Mn2RuAl5 (Imm2)

This crystal was derived from Fe3Al5 (P4/mmm; itself a constructed crystal) by replacing Fe by Mn, then replacing 33.3% of the Mn by Ru in an ordered pattern.

How was it computed?
VASP relaxed the cell in PBEsol, with PBE PAW potentials (Al, Mn_pv, Ru_pv), a 500 eV cutoff, Gaussian smearing of 0.1 eV. A copy was also relaxed with the machine-learned potential PET-OMat-S.

Computing times, on virtual CPUs of a shared Intel Xeon server
Method | k-points | One run
PBEsol (VASP) | 7×7×7 | 4.1 min on 16 CPUs
r2SCAN (VASP) | 7×7×7 | 56 min on 12 CPUs
PET-OMat-S | n/a | under 1 s on 1 CPU
One run is the wall time to compute the 16-atom cell from scratch, at fixed geometry with those k-points, plus any analysis of its bands, orbitals and charges, which differs between methods.

The formation energy's elemental references include antiferromagnetic fcc Mn. Bulk Mn2RuAl5 was computed with parallel spins. At its relaxed geometry under PBEsol, the lower of two antiparallel starts ends about 70 meV per magnetic atom higher, and no other order was tried.

Where are the atoms?
The crystal is orthorhombic (Imm2). Its primitive cell in extended XYZ format, in Å:
16
Lattice="-3.0444 3.0444 0 -3.0444 -3.0444 0 3.0444 0 11.3477" pbc="T T T"
Al 0 0 5.672
Al -3.044 0 5.656
Al 0 0 2.968
Al -3.044 0 2.932
Al 0 0 8.427
Al -3.044 0 8.392
Al -1.522 -1.522 1.323
Al -1.522 1.522 1.318
Al -1.522 -1.522 10.035
Al -1.522 1.522 10.047
Ru 0 0 0.005
Ru -1.522 -1.522 7.136
Mn 0 0 11.347
Mn -1.522 -1.522 4.241
Mn -1.522 1.522 4.276
Mn -1.522 1.522 7.008

What is known of its stability?
At 0 K, PET-OMat-S finds no imaginary vibration in a supercell of 64 atoms. Its PBEsol energy of mixing from Mn3Al5 and Ru3Al5 in the P4/mmm structure is +18 meV/atom.

What does the calculation predict?
Formation energy (eV/atom): PBEsol gives −0.358, PET-OMat-S gives −0.374
Spin moment per atom (μB): PBEsol gives 0.32
Volume per atom (Å³): PBEsol gives 13.15, PET-OMat-S gives 13.53
Bulk modulus (GPa): PET-OMat-S gives 132

It has no band gap in PBEsol, and the states at the Fermi level are mainly Mn d.